Computed properties of ZrScNi7 (Cm)

This crystal was built from Zr2Fe7 (C2/m; itself a constructed crystal) by making a 1 + 1 superlattice of Zr and Hf (001) planes, then replacing Hf by Sc, then replacing Fe by Ni.

How was it computed?
r2SCAN: meta-GGA DFT (VASP), gave the structure
PBEsol: plane-wave DFT (VASP), relaxed for itself
SevenNet-l3i5: machine-learned potential, relaxed for itself

Computing times, on virtual CPUs of a shared Intel Xeon server
Method | k-points | One run
r2SCAN (VASP) | 7×7×5 | not given
r2SCAN (GPAW) | 7×7×5 | 5.8 min on 8 CPUs
PBEsol (VASP) | 7×7×5 | not given
SevenNet-l3i5 | n/a | under 1 s on 1 CPU
One run is the wall time to compute the 9-atom cell from scratch, at fixed geometry with those k-points, plus any analysis of its bands, orbitals and charges, which differs between methods.

The properties listed below are for a state with no moment on Ni. The density of states is a broadened average over interpolated bands, and can be 20% or more from the value at the Fermi level itself.

What does the calculation predict?
Property | r2SCAN | PBEsol | SevenNet-l3i5
Formation energy (eV/atom) | −0.391 | −0.433 | −0.446
Volume per atom (Å³) | 12.56 | 12.38 | 12.83
Bulk modulus (GPa) | n/a | n/a | 177
Density of states at E_F (states/eV per atom) | 0.84 | 0.89 | n/a

It has no band gap in r2SCAN, and the states at the Fermi level are mainly Ni d.

What is known of its stability?
At 0 K, SevenNet-l3i5 finds no imaginary vibration in a supercell of 72 atoms.

Where are the atoms?
data_ZrScNi7
_symmetry_space_group_name_H-M 'Cm'
_symmetry_Int_Tables_number 8
_cell_length_a 4.647
_cell_length_b 8.125
_cell_length_c 6.216
_cell_angle_alpha 90
_cell_angle_beta 105.55
_cell_angle_gamma 90
loop_
_atom_site_label
_atom_site_fract_x
_atom_site_fract_y
_atom_site_fract_z
Ni1 0.9993 0 0.9997
Ni2 0.2505 0.2496 0.0005
Ni3 0.3777 0.3323 0.6563
Ni4 0.1219 0.1668 0.343
Sc1 0.6042 0 0.2729
Zr1 0.3962 0 0.7278